Relaxed point defects in AgLaI4O12 (Cc)

Each is one defect in a periodic cell, named by the atoms that it adds and removes. Nearby atoms may have rearranged, and its site needn't be the most stable one. Unless it was free, the lattice is the bulk crystal's, which may come from another functional.

One interstitial H atom (Ag8HI32La8O96, charge +1), loosely relaxed in r2SCAN+rVV10:
145
Lattice="0 11.1812 0 -0.1232 0 12.9164 15.8253 2.7953 0.0306" pbc="T T T"
Ag 0.044 1.251 0.041
I 6.173 9.82 0.191
I 6.164 4.251 0.271
O 10.781 5.936 0.583
O 10.767 11.516 0.591
O 1.648 3.025 0.905
O 8.091 5.713 0.901
O 1.646 8.641 0.914
O 8.066 11.3 0.855
O 15.262 7.467 1.13
O 15.266 13.125 1.157
O 1.819 5.689 1.37
O 5.279 10.837 1.398
O 1.837 11.294 1.417
La 3.742 1.633 1.483
O 5.28 5.258 1.505
La 3.716 7.243 1.506
La 12.938 6.7 1.576
La 12.944 12.274 1.551
O 11.427 3.124 1.739
O 11.402 8.73 1.734
I 0.939 4.262 2.061
I 0.938 9.868 2.08
O 8.662 2.516 2.322
O 8.647 8.162 2.29
O 5.933 2.463 2.406
O 5.921 8.041 2.424
O 14.845 10.624 2.401
O 14.954 5.134 2.652
I 10.483 4.14 2.911
I 10.472 9.757 2.904
O 3.154 3.39 3.228
I 7.374 7.289 3.245
O 3.165 9.01 3.222
I 7.352 1.686 3.264
O 11.839 5.311 3.318
O 11.845 10.91 3.313
O 3.673 6.087 3.631
O 3.875 11.646 3.588
O 13.297 7.517 3.819
O 13.405 13.055 3.834
O 0.175 5.851 4.014
O 0.361 0.315 4.146
I 14.878 10.079 4.144
I 4.281 4.474 4.202
I 4.327 10.012 4.235
I 14.962 4.433 4.336
O 10.626 3.114 4.406
O 10.593 8.731 4.404
O 0.339 8.4 4.734
O 7.32 2.694 4.761
O 9.135 5.527 4.799
O 7.353 8.285 4.752
O 9.132 11.167 4.801
O 0.352 2.779 5.095
Ag 2.459 1.452 5.165
O 5.992 5.787 5.265
Ag 2.25 6.993 5.34
I 12.288 7.251 5.303
I 12.367 12.834 5.314
O 6.013 11.322 5.358
O 3.221 4.604 5.668
O 3.234 10.243 5.665
O 12.985 3.158 6.079
O 13.441 6.083 6.131
O 12.97 8.729 6.079
Ag 15.559 7.563 6.223
O 4.67 7.995 6.229
O 13.507 11.693 6.192
O 4.613 2.334 6.29
I 9.171 4.532 6.305
I 9.181 10.17 6.305
Ag -0.041 9.911 6.497
H 0.887 2.566 6.604
I 6.079 1.308 6.747
I 6.1 6.922 6.684
O 10.709 10.853 7.031
O 10.672 5.248 7.057
O 7.977 5.449 7.328
O 1.518 2.492 7.405
O 1.582 8.129 7.388
O 8.033 11.105 7.366
O 15.168 3.631 7.718
O 15.185 9.321 7.657
O 1.75 5.478 7.843
O 5.2 5.916 7.906
O 1.717 11.016 7.91
La 3.665 3.953 7.965
La 12.841 4.536 8.037
La 3.656 9.482 7.959
La 12.853 10.099 8.031
O 5.228 11.476 8.001
O 11.361 2.48 8.212
O 11.336 8.048 8.186
I 0.891 6.896 8.567
I 0.82 1.178 8.701
O 8.585 8.634 8.708
O 8.574 3.044 8.75
O 5.849 3.134 8.886
O 14.74 6.178 8.911
O 5.864 8.702 8.865
O 14.727 11.772 8.929
I 10.389 7.047 9.369
I 10.411 12.647 9.382
O 3.064 2.08 9.567
I 7.295 3.889 9.721
O 3.101 7.697 9.655
I 7.306 9.476 9.685
O 11.75 5.884 9.791
O 11.771 11.478 9.794
O 3.684 5.039 10.106
O 3.628 10.611 10.095
O 13.325 3.757 10.303
O 13.286 9.286 10.27
O 0.222 10.939 10.411
O 0.199 5.32 10.505
I 4.207 1.071 10.616
I 14.856 6.731 10.646
I 14.852 12.349 10.647
I 4.237 6.673 10.683
O 10.54 2.511 10.864
O 10.526 8.093 10.851
O 0.286 2.746 11.18
O 7.289 2.876 11.213
O 0.289 8.406 11.215
O 7.313 8.464 11.18
O 9.093 11.257 11.246
O 9.077 5.647 11.265
O 5.934 10.944 11.676
I 12.295 3.955 11.788
Ag 2.226 4.139 11.785
O 5.943 5.398 11.776
I 12.278 9.545 11.758
Ag 2.275 9.698 11.812
O 3.151 0.977 12.082
O 3.154 6.528 12.126
O 12.892 2.419 12.5
O 12.892 8.042 12.529
O 13.446 10.694 12.594
O 4.618 3.183 12.73
O 13.448 5.052 12.707
O 4.626 8.729 12.677
I 9.136 6.637 12.772
I 9.135 12.232 12.764
Ag -0.101 6.795 12.899

One interstitial H atom (Ag8HI32La8O96, charge -1), loosely relaxed in r2SCAN+rVV10:
145
Lattice="0 11.1812 0 -0.1232 0 12.9164 15.8253 2.7953 0.0306" pbc="T T T"
Ag 15.77 4.181 0.2
I 6.197 4.26 0.31
I 6.173 9.789 0.299
O 10.862 5.8 0.431
O 10.798 11.482 0.501
O 8.114 11.259 0.83
O 8.176 5.745 0.862
O 1.603 2.982 0.952
O 1.625 8.595 0.96
O 15.278 13.13 1.046
O 15.264 7.651 1.078
O 1.888 11.221 1.335
O 1.878 5.541 1.408
La 3.682 1.655 1.515
O 5.349 5.303 1.531
La 13.015 6.67 1.51
O 11.071 8.412 1.541
O 5.328 10.875 1.477
La 12.951 12.344 1.543
La 3.596 7.148 1.591
O 11.281 3.036 1.687
I 0.778 4.167 2.121
I 0.9 9.882 2.054
O 8.556 2.555 2.298
O 8.385 8.388 2.28
O 15.147 5.504 2.417
O 5.856 2.467 2.491
O 14.917 10.834 2.462
O 5.748 8.025 2.614
I 10.459 9.667 2.693
I 10.416 4.153 2.824
O 12.05 10.541 2.9
O 11.829 5.261 3.186
I 7.307 1.7 3.294
I 7.3 7.365 3.307
O 3.085 8.936 3.342
O 3.126 3.273 3.371
O 3.744 11.598 3.599
O 3.63 5.995 3.697
O 13.174 7.566 3.744
O 13.278 13.167 3.803
O 0.232 0.365 3.894
O 0.048 5.995 4.114
I 14.815 10.269 4.206
I 4.23 4.395 4.305
I 14.804 4.409 4.346
O 10.491 8.737 4.262
I 4.252 9.996 4.281
O 10.505 3.191 4.364
O 7.309 2.711 4.788
O 9.115 5.596 4.754
O 7.328 8.314 4.847
O 9.076 11.238 4.823
O 0.302 8.526 4.851
Ag 2.226 1.392 5.091
O 0.258 2.687 5.144
O 6.007 5.802 5.287
Ag 2.17 7.005 5.26
I 12.205 7.373 5.258
O 5.979 11.377 5.328
I 12.179 12.776 5.282
O 3.203 10.268 5.736
O 3.165 4.575 5.759
O 14.274 3.607 5.945
O 12.842 8.916 5.941
O 13.376 6.266 6.125
I 9.189 4.559 6.23
Ag 15.59 7.481 6.21
O 4.628 2.367 6.337
O 4.698 8.007 6.27
I 9.179 10.197 6.284
O 13.482 11.776 6.252
Ag 15.724 12.941 6.52
I 6.11 6.911 6.723
I 6.082 1.313 6.754
H 0.807 2.438 6.891
O 10.762 5.176 6.911
O 10.654 10.931 7.081
O 8.082 5.511 7.322
O 1.671 8.046 7.355
O 7.961 11.01 7.364
O 1.499 2.371 7.604
O 15.19 9.351 7.578
La 13.014 4.462 7.834
O 1.691 5.393 7.887
O 5.197 5.884 7.923
La 3.622 3.907 8.034
La 3.681 9.446 8
La 12.89 10.176 7.971
O 5.242 11.463 7.999
O 11.342 8.075 8.071
O 1.745 10.884 8.071
O 11.405 2.521 8.201
O 15.212 3.503 8.287
I 0.881 6.879 8.528
O 8.577 3.042 8.73
O 8.586 8.568 8.729
O 14.667 6.287 8.775
O 5.865 3.146 8.917
O 5.874 8.65 8.945
I 0.971 1.038 9.008
O 14.798 11.767 9.041
I 10.46 7.006 9.247
I 10.436 12.664 9.328
O 3.234 2.055 9.627
O 11.835 5.846 9.607
I 7.325 3.888 9.733
O 3.112 7.685 9.693
I 7.337 9.412 9.737
O 11.785 11.49 9.758
O 3.742 10.591 10.141
O 13.359 3.724 10.211
O 3.651 5.027 10.155
O 13.3 9.281 10.205
O 0.163 5.334 10.431
I 14.803 6.753 10.521
I 4.357 1.036 10.675
I 4.241 6.652 10.709
O 0.399 10.833 10.651
O 10.532 2.493 10.836
O 10.604 8.007 10.759
I 14.931 12.296 10.772
O 0.228 2.753 11.049
O 7.331 2.861 11.216
O 9.088 5.615 11.178
O 7.368 8.405 11.235
O 9.085 11.243 11.189
O 0.335 8.293 11.278
I 12.296 3.982 11.656
I 12.296 9.563 11.692
O 5.984 10.873 11.747
O 5.966 5.367 11.783
Ag 2.046 4.346 11.947
Ag 2.369 9.676 11.901
O 3.271 0.958 12.117
O 3.166 6.538 12.16
O 12.859 2.478 12.466
O 12.929 8.093 12.509
O 13.419 10.756 12.515
O 13.445 5.094 12.57
I 9.235 6.596 12.69
I 9.152 12.204 12.717
O 4.657 3.185 12.798
O 4.608 8.725 12.8
Ag 0.052 6.717 12.876

One interstitial H atom (Ag8HI32La8O96, charge -3), loosely relaxed in r2SCAN+rVV10:
145
Lattice="0 11.1812 0 -0.1232 0 12.9164 15.8253 2.7953 0.0306" pbc="T T T"
Ag 0.002 1.232 0.089
Ag 0.125 6.728 0.055
O 13.559 10.697 0.074
I 6.196 4.159 0.229
I 6.187 9.813 0.342
O 10.802 5.998 0.52
O 10.819 11.589 0.559
O 8.103 5.665 0.766
O 8.183 11.154 0.817
O 15.352 12.922 0.947
O 1.646 3.037 1.028
O 1.764 8.557 0.966
O 15.328 7.609 1.225
O 5.338 5.234 1.427
O 1.839 11.235 1.401
La 13.041 6.641 1.519
La 3.66 1.648 1.6
O 11.24 3.219 1.648
O 1.929 5.618 1.577
La 3.777 7.175 1.608
O 11.448 8.693 1.584
O 5.353 10.893 1.554
La 12.94 12.603 1.748
I 0.92 9.803 2.043
O 8.49 2.506 2.07
I 0.916 4.234 2.236
O 8.679 8.037 2.211
O 15.042 5.254 2.35
O 5.986 8.084 2.461
O 5.838 2.425 2.657
I 10.286 4.397 2.728
I 10.507 9.71 2.782
O 14.782 10.859 2.754
O 13.822 3.05 2.995
I 7.378 1.608 3.179
O 11.78 5.348 3.196
I 7.423 7.22 3.246
O 11.831 10.88 3.221
O 3.254 3.48 3.273
O 3.211 8.921 3.367
O 3.671 11.611 3.669
O 4.012 6.102 3.764
O 13.428 7.522 3.787
O 0.349 0.162 3.964
I 14.894 4.303 3.981
O 0.375 5.991 4.066
O 10.362 3.132 4.194
O 9.286 5.562 4.167
O 10.633 8.628 4.231
I 4.346 10.04 4.27
I 4.386 4.423 4.356
I 14.983 10.102 4.403
H 9.418 2.958 4.486
O 0.498 2.659 4.598
O 7.737 2.581 4.666
O 7.497 8.219 4.741
O 9.175 10.993 4.75
O 0.421 8.459 4.98
I 12.344 7.245 5.229
O 6.031 11.541 5.197
Ag 2.442 7.078 5.27
I 12.202 12.817 5.345
Ag 2.131 1.227 5.358
O 3.24 4.634 5.745
O 6.093 5.603 5.654
O 3.349 10.225 5.775
O 13.025 3.181 5.964
O 12.752 8.799 6.034
O 13.448 11.635 6.141
Ag 0.131 4.192 6.227
O 13.517 6.218 6.198
O 4.812 2.493 6.336
I 8.966 5.326 6.28
I 9.194 9.996 6.257
O 4.846 7.968 6.411
Ag 15.704 12.959 6.366
I 6.195 1.346 6.721
O 10.683 5.726 7.026
I 6.157 6.791 7.043
O 10.616 10.737 7.105
O 7.903 10.85 7.211
O 1.603 2.367 7.446
O 1.769 7.945 7.374
O 15.181 9.326 7.44
O 15.168 3.565 7.71
O 1.593 5.273 7.846
La 12.827 4.57 7.897
O 5.281 11.487 7.889
La 3.585 3.849 8.05
O 7.716 5.26 7.955
La 3.702 9.45 8.043
La 12.882 10.16 8.034
O 1.727 10.92 8.008
O 10.897 3.078 8.121
O 4.987 5.979 8.191
I 0.83 6.81 8.453
O 11.506 8.198 8.486
I 0.849 1.192 8.64
O 8.22 2.5 8.863
O 14.806 6.028 8.877
O 8.63 8.673 8.855
O 14.952 11.637 8.945
O 5.898 8.689 9.043
O 5.702 3.235 9.096
I 10.403 12.853 9.135
O 12.064 12.097 9.242
I 10.474 7.084 9.467
O 3.072 2.083 9.767
I 7.301 3.757 9.804
O 11.81 5.875 9.806
O 3.049 7.797 9.841
I 7.342 9.508 9.818
O 3.363 5.077 10.15
O 3.765 10.648 10.13
O 13.257 3.716 10.205
O 15.684 8.181 10.429
O 13.142 9.816 10.461
I 14.738 6.65 10.592
O 0.168 10.823 10.626
I 4.158 6.619 10.7
I 14.879 12.184 10.691
I 4.246 1.095 10.776
O 10.434 2.503 10.759
O 10.589 8.008 11.038
O 9.118 5.691 11.192
O 9.216 11.1 11.207
O 0.265 2.878 11.279
O 0.317 8.257 11.306
O 7.377 8.502 11.317
O 7.174 2.759 11.357
I 12.248 3.901 11.703
O 5.892 5.236 11.686
Ag 2.271 9.656 11.791
O 5.971 10.933 11.821
Ag 2 4.373 11.994
I 12.313 9.615 12.062
O 3.173 0.851 12.214
O 3.201 6.502 12.236
O 12.847 2.366 12.426
O 13.13 8.046 12.468
O 13.409 5.016 12.605
I 9.144 6.677 12.708
I 9.162 12.156 12.675
O 4.632 3.063 12.801
O 4.615 8.77 12.826

One interstitial H atom (Ag8HI32La8O96, charge -2, atomic moments summing to 0.8 μB), loosely relaxed in r2SCAN+rVV10:
145
Lattice="0 11.1812 0 -0.1232 0 12.9164 15.8253 2.7953 0.0306" pbc="T T T"
Ag 0.002 6.791 0.014
I 6.21 9.878 0.301
I 6.019 4.386 0.353
O 10.808 6 0.531
O 10.799 11.751 0.559
O 1.615 2.98 0.903
O 8.117 5.77 0.871
O 8.165 11.288 0.905
O 1.613 8.622 0.969
H 8.693 3.625 1.061
O 15.257 7.464 1.113
O 15.294 13.133 1.217
O 1.837 5.656 1.318
O 9.324 2.957 1.396
La 3.697 7.29 1.525
O 5.364 10.968 1.477
O 1.881 11.262 1.466
La 12.97 12.34 1.541
La 3.766 1.645 1.575
O 11.933 3.553 1.628
La 12.98 6.589 1.557
O 11.369 8.783 1.653
O 5.235 5.301 1.802
I 0.945 4.249 2.04
I 0.955 9.869 2.156
O 8.599 8.232 2.296
O 14.79 10.588 2.414
O 14.846 5.025 2.501
O 5.869 2.507 2.6
O 5.896 8.086 2.55
I 10.587 4.205 2.692
I 10.453 9.799 2.846
O 3.138 3.506 3.119
O 3.196 9.15 3.148
I 7.38 7.334 3.303
O 11.831 10.949 3.264
O 11.835 5.43 3.435
I 7.185 1.536 3.547
O 3.569 6.179 3.704
O 13.368 7.577 3.751
O 3.85 11.757 3.797
O 13.449 13.053 3.825
O 10.646 2.932 3.988
O 0.244 5.858 3.992
O 0.353 0.321 4.065
I 4.299 4.549 4.094
I 14.958 4.454 4.233
I 14.898 10.03 4.15
O 10.593 8.763 4.332
I 4.275 10.073 4.334
O 9.02 5.369 4.742
O 0.318 8.413 4.707
O 0.342 2.875 4.789
O 7.429 8.3 4.827
O 9.059 11.158 4.838
O 6.99 2.343 5.247
O 5.99 5.869 5.232
I 12.324 7.252 5.208
I 12.317 12.822 5.229
Ag 2.321 1.527 5.363
Ag 2.21 6.926 5.431
O 3.332 4.469 5.629
O 3.073 10.128 5.681
O 5.807 10.966 5.943
O 12.764 3.208 5.986
O 12.95 8.726 6.046
O 13.46 6.093 6.071
O 13.468 11.771 6.196
I 9.215 4.477 6.291
O 4.679 8.009 6.322
I 9.223 10.173 6.343
Ag 15.726 7.272 6.446
Ag -0.021 9.953 6.442
O 4.479 2.096 6.588
I 6.083 6.904 6.723
O 10.797 10.884 6.926
I 6.014 1.215 7.041
O 10.671 5.371 6.957
O 7.972 5.272 7.334
O 1.478 2.582 7.402
O 1.528 8.21 7.351
O 8.169 11.1 7.487
O 15.135 3.674 7.559
O 15.212 9.286 7.611
O 1.798 5.584 7.697
O 5.19 5.847 7.899
O 1.727 11.096 7.858
La 3.567 3.898 7.973
La 12.831 4.546 7.968
La 3.623 9.506 8.04
La 12.917 10.11 7.992
O 11.115 2.686 8.167
O 11.268 8.18 8.191
I 0.794 1.312 8.531
I 0.922 6.94 8.535
O 5.22 11.473 8.464
O 8.525 8.557 8.773
O 14.73 6.159 8.901
O 5.842 8.684 8.946
O 14.829 11.736 8.866
O 8.34 2.751 8.977
O 5.694 3.188 9.078
I 10.385 7.09 9.339
I 10.367 12.691 9.337
O 2.999 2.05 9.64
O 2.975 7.669 9.579
O 11.868 11.656 9.618
O 11.788 5.966 9.703
I 7.287 9.442 9.773
I 7.193 3.89 9.858
O 3.397 5.067 10.027
O 13.218 3.743 10.21
O 3.5 10.564 10.231
O 13.25 9.379 10.302
O 0.179 5.317 10.473
O 0.083 10.913 10.53
I 4.163 1.036 10.639
I 4.276 6.582 10.561
I 14.861 6.72 10.641
I 14.806 12.271 10.614
O 10.529 2.49 10.869
O 10.518 8.093 10.857
O 5.791 5.346 11.147
O 0.296 2.746 11.17
O 0.247 8.351 11.239
O 9.091 5.682 11.254
O 7.311 8.42 11.262
O 9.21 11.075 11.266
O 7.139 2.994 11.436
O 6 10.927 11.73
I 12.319 3.918 11.779
Ag 2.272 4.069 11.802
I 12.255 9.538 11.812
Ag 2.139 9.755 11.892
O 3.178 1.028 12.172
O 3.397 6.493 12.16
O 13.049 2.406 12.426
O 12.884 8.009 12.511
O 13.499 5.084 12.561
I 9.153 6.7 12.74
O 13.409 10.661 12.693
I 9.099 12.235 12.678
Ag 0.017 1.121 12.833
O 4.637 8.825 12.844
O 4.431 3.339 12.883

One interstitial H atom (Ag8HI32La8O96, atomic moments summing to 0.7 μB), loosely relaxed in r2SCAN+rVV10:
145
Lattice="0 11.1812 0 -0.1232 0 12.9164 15.8253 2.7953 0.0306" pbc="T T T"
Ag 0.059 6.805 0.019
Ag 0.026 1.289 0.135
I 6.165 9.804 0.186
I 6.167 4.267 0.292
O 10.828 5.89 0.553
O 10.777 11.522 0.555
O 8.076 11.285 0.819
O 8.143 5.696 0.914
O 1.627 8.657 0.947
O 1.636 3.004 0.978
O 15.289 7.546 1.119
O 15.269 13.163 1.207
O 1.863 5.64 1.373
O 5.282 10.851 1.373
La 3.736 1.648 1.491
O 5.31 5.292 1.528
La 3.659 7.237 1.516
O 1.864 11.281 1.471
La 13.001 6.687 1.576
La 12.943 12.301 1.559
O 11.299 8.641 1.656
O 11.425 3.118 1.766
I 0.908 4.255 2.121
I 0.93 9.88 2.141
O 8.55 8.231 2.248
O 5.956 2.471 2.39
O 8.69 2.469 2.351
O 14.827 10.658 2.398
O 5.857 8.055 2.464
O 15.107 5.428 2.652
I 10.441 9.727 2.826
I 10.483 4.149 2.926
O 11.864 10.813 3.218
I 7.348 1.673 3.269
O 3.221 3.372 3.254
O 11.835 5.331 3.309
I 7.335 7.329 3.252
O 3.155 9.013 3.259
O 3.665 6.09 3.643
O 3.938 11.642 3.596
O 13.24 7.584 3.795
O 13.353 12.965 3.867
O 0.113 5.886 4.011
O 0.403 0.243 4.134
I 14.827 10.114 4.141
I 14.908 4.338 4.231
I 4.317 4.493 4.211
O 10.508 8.725 4.345
I 4.335 10.004 4.265
O 10.633 3.145 4.439
O 7.311 2.677 4.766
O 9.112 5.533 4.792
O 7.345 8.325 4.759
O 0.302 8.41 4.753
O 9.142 11.225 4.816
Ag 2.415 1.509 4.956
O 0.447 2.718 5.051
O 6.004 5.826 5.263
Ag 2.185 6.942 5.312
I 12.244 7.306 5.286
O 6.032 11.299 5.406
I 12.346 12.822 5.375
O 3.263 4.613 5.684
O 3.24 10.276 5.683
O 12.881 8.817 6.034
O 13.037 3.158 6.061
O 13.402 6.175 6.143
Ag 15.619 7.438 6.184
O 4.629 2.323 6.319
I 9.163 4.54 6.299
O 4.671 8.009 6.259
I 9.187 10.198 6.298
O 13.492 11.698 6.268
H 0.894 2.497 6.5
Ag -0.042 9.967 6.455
I 6.094 6.929 6.709
I 6.084 1.298 6.782
O 10.67 5.256 7.035
O 10.718 10.86 7.034
O 7.976 5.458 7.33
O 1.47 2.447 7.369
O 1.58 8.089 7.352
O 8.057 11.111 7.392
O 15.178 9.258 7.608
O 15.136 3.574 7.773
O 1.742 5.441 7.844
O 5.193 5.9 7.909
O 1.697 10.982 7.947
La 3.632 3.918 7.97
La 12.876 4.573 7.989
La 3.63 9.476 7.967
La 12.867 10.077 8.044
O 5.238 11.463 8.038
O 11.356 2.522 8.175
O 11.337 8.041 8.184
I 0.866 6.869 8.53
I 0.809 1.18 8.684
O 8.559 3.05 8.748
O 8.565 8.593 8.699
O 5.837 3.135 8.904
O 14.766 6.155 8.929
O 5.848 8.69 8.892
O 14.787 11.721 8.926
I 10.429 12.671 9.346
I 10.394 7.031 9.363
O 3.067 2.06 9.562
O 3.085 7.682 9.645
I 7.287 3.889 9.729
I 7.31 9.452 9.69
O 11.76 5.874 9.778
O 11.797 11.515 9.761
O 3.682 5.023 10.107
O 3.609 10.597 10.113
O 13.337 3.752 10.267
O 13.303 9.306 10.289
O 0.233 10.918 10.429
O 0.219 5.318 10.483
I 4.207 1.056 10.616
I 14.868 12.33 10.641
I 4.225 6.664 10.671
I 14.889 6.724 10.659
O 10.547 2.53 10.833
O 10.533 8.077 10.844
O 0.318 2.757 11.223
O 7.292 2.876 11.219
O 0.295 8.393 11.248
O 7.331 8.442 11.187
O 9.105 11.267 11.21
O 9.087 5.636 11.259
I 12.307 3.966 11.747
O 5.94 10.905 11.65
O 5.949 5.411 11.793
I 12.292 9.542 11.779
Ag 2.21 4.199 11.888
Ag 2.249 9.731 11.865
O 3.16 0.983 12.092
O 3.149 6.522 12.12
O 12.895 2.437 12.489
O 12.926 8.038 12.53
O 13.431 10.703 12.626
O 13.466 5.062 12.666
O 4.616 8.715 12.683
I 9.141 12.23 12.738
O 4.611 3.212 12.756
I 9.181 6.614 12.776

One interstitial H atom (Ag8HI32La8O96, charge +1), loosely relaxed in HSE06:
145
Lattice="0 11.1812 0 -0.1232 0 12.9164 15.8253 2.7953 0.0306" pbc="T T T"
Ag 0.016 1.293 0.064
I 6.172 9.835 0.195
I 6.167 4.268 0.286
O 10.774 5.941 0.566
O 10.761 11.518 0.573
O 8.057 11.335 0.82
O 1.668 3.05 0.931
O 8.083 5.752 0.869
O 1.667 8.66 0.932
O 15.283 7.466 1.138
O 15.298 13.126 1.165
O 1.832 5.697 1.385
O 5.289 10.863 1.379
O 1.864 11.296 1.419
La 3.762 1.644 1.488
O 5.293 5.282 1.499
La 12.935 6.721 1.549
La 3.733 7.245 1.518
La 12.942 12.299 1.53
O 11.416 3.11 1.76
O 11.386 8.708 1.758
I 0.952 4.286 2.056
I 0.963 9.89 2.069
O 8.666 2.528 2.393
O 8.639 8.181 2.359
O 14.825 10.667 2.409
O 5.944 2.474 2.456
O 5.922 8.055 2.473
O 14.955 5.182 2.682
I 10.5 4.138 2.918
I 10.488 9.753 2.911
O 3.172 3.391 3.236
O 3.189 9.01 3.234
I 7.354 1.708 3.305
O 11.84 5.321 3.267
I 7.366 7.311 3.28
O 11.845 10.915 3.265
O 3.654 6.058 3.624
O 3.864 11.621 3.579
O 13.285 7.518 3.798
O 13.387 13.063 3.815
O 0.152 5.862 3.965
O 0.343 0.338 4.076
I 14.872 10.073 4.118
I 4.278 4.475 4.199
I 4.329 10.013 4.239
I 14.968 4.44 4.321
O 10.676 3.16 4.422
O 10.64 8.776 4.423
O 0.299 8.394 4.719
O 7.32 2.669 4.815
O 9.13 5.499 4.786
O 7.348 8.257 4.802
O 9.124 11.13 4.792
Ag 2.469 1.445 5.137
O 0.33 2.749 5.122
O 5.95 5.808 5.257
Ag 2.242 7.007 5.315
I 12.295 7.244 5.269
I 12.373 12.827 5.286
O 5.978 11.349 5.356
O 3.264 4.561 5.676
O 3.268 10.217 5.674
O 13.017 3.099 6.095
O 13.403 6.038 6.064
O 13.001 8.665 6.092
O 13.465 11.643 6.132
I 9.183 4.534 6.293
Ag 15.528 7.516 6.276
O 4.699 7.99 6.287
I 9.191 10.165 6.298
O 4.648 2.332 6.361
Ag 15.756 12.665 6.544
H 0.893 2.551 6.626
I 6.095 6.891 6.692
I 6.082 1.281 6.767
O 10.666 5.262 7.035
O 10.702 10.858 7.014
O 7.964 5.405 7.292
O 8.024 11.064 7.335
O 1.51 2.451 7.405
O 1.607 8.091 7.409
O 15.167 3.625 7.746
O 15.209 9.321 7.672
O 1.75 5.445 7.854
O 5.209 5.874 7.895
O 1.718 10.998 7.929
La 3.68 3.927 7.979
La 12.832 4.524 8.009
La 3.67 9.463 7.971
La 12.845 10.088 8.006
O 5.242 11.44 8
O 11.335 2.513 8.226
O 11.315 8.079 8.199
I 0.911 6.863 8.562
I 0.818 1.155 8.686
O 8.568 3.028 8.814
O 8.574 8.615 8.771
O 5.851 3.114 8.941
O 14.713 6.17 8.893
O 5.858 8.677 8.915
O 14.698 11.752 8.916
I 10.404 7.062 9.373
I 10.425 12.662 9.384
O 3.08 2.065 9.576
O 11.753 5.892 9.741
O 3.12 7.678 9.669
I 7.291 9.452 9.712
O 11.773 11.488 9.74
I 7.289 3.868 9.756
O 3.667 5.048 10.097
O 3.603 10.622 10.083
O 13.301 3.758 10.281
O 13.267 9.295 10.25
O 0.187 10.932 10.325
O 0.175 5.316 10.435
I 4.204 1.053 10.604
I 14.842 6.742 10.6
I 14.829 12.362 10.598
I 4.235 6.653 10.685
O 10.59 2.481 10.876
O 10.572 8.067 10.861
O 0.238 2.767 11.161
O 0.245 8.439 11.186
O 7.31 8.492 11.224
O 9.095 11.291 11.233
O 7.29 2.909 11.266
O 9.078 5.685 11.255
I 12.282 9.568 11.729
O 5.895 10.903 11.662
I 12.297 3.981 11.759
Ag 2.208 4.123 11.765
O 5.908 5.362 11.773
Ag 2.27 9.679 11.794
O 3.194 1.002 12.08
O 3.192 6.54 12.135
O 12.926 2.497 12.523
O 12.927 8.123 12.548
O 13.408 10.757 12.527
O 13.412 5.12 12.643
O 4.661 8.717 12.732
O 4.652 3.177 12.788
I 9.144 6.645 12.764
I 9.144 12.234 12.755
Ag 15.698 9.629 12.945
